Relaxed point defects in CdS (F-43m)

Each is one defect in a periodic cell, named by the atoms that it adds and removes. Nearby atoms may have rearranged, and its site needn't be the most stable one. Unless it was free, the lattice is the bulk crystal's, which may come from another functional.

One S vacancy (Cd32S31), relaxed in HSE06:
63
Lattice="0 11.7727 0 -11.7727 0 0 0 0 11.7727" pbc="T T T"
Cd -5.91 0.008 0.011
Cd -2.93 2.964 0.05
Cd -11.763 5.861 0.011
Cd -5.916 5.855 0.026
Cd -8.807 8.841 0.05
Cd -2.977 8.794 0.011
Cd -9.048 2.722 0.352
S -4.416 1.478 1.48
S -1.354 4.319 1.515
S -7.397 4.374 1.489
S -4.431 7.339 1.505
S -10.293 7.355 1.48
S -1.48 10.291 1.492
S -7.452 10.416 1.515
Cd -9.048 0.35 2.725
Cd -11.421 2.722 2.725
Cd -2.878 5.846 2.928
Cd -5.925 8.893 2.928
Cd -2.93 0.047 2.967
Cd -5.878 2.963 2.966
Cd -8.808 5.893 2.966
Cd -11.724 8.841 2.967
S -1.354 1.512 4.322
S -10.258 10.416 4.322
S -7.397 1.486 4.376
S -10.285 4.374 4.376
S -4.384 4.421 4.424
S -7.349 7.387 4.424
S -1.446 7.364 4.41
S -4.407 10.325 4.41
Cd -2.878 2.925 5.848
Cd -8.846 8.893 5.848
Cd -11.763 0.008 5.864
Cd -5.916 0.024 5.857
Cd -8.808 2.963 5.895
Cd -11.747 5.855 5.857
Cd -5.88 5.891 5.894
Cd -2.94 8.831 5.876
S -4.431 1.502 7.342
S -10.269 7.339 7.342
S -10.293 1.478 7.357
S -7.349 4.421 7.39
S -1.446 4.408 7.366
S -4.405 7.366 7.369
S -7.363 10.325 7.366
S -1.459 10.312 7.353
Cd -8.807 0.047 8.843
Cd -2.977 0.009 8.797
Cd -11.724 2.964 8.843
Cd -2.94 5.873 8.834
Cd -11.762 8.794 8.797
Cd -5.897 8.831 8.834
Cd -5.925 2.925 8.896
Cd -8.846 5.846 8.896
S -1.48 1.489 10.293
S -4.407 4.408 10.327
S -7.363 7.364 10.327
S -1.459 7.351 10.314
S -10.281 10.291 10.293
S -4.42 10.312 10.314
S -7.452 1.512 10.419
S -10.258 4.319 10.419
Cd -0.174 11.597 11.6
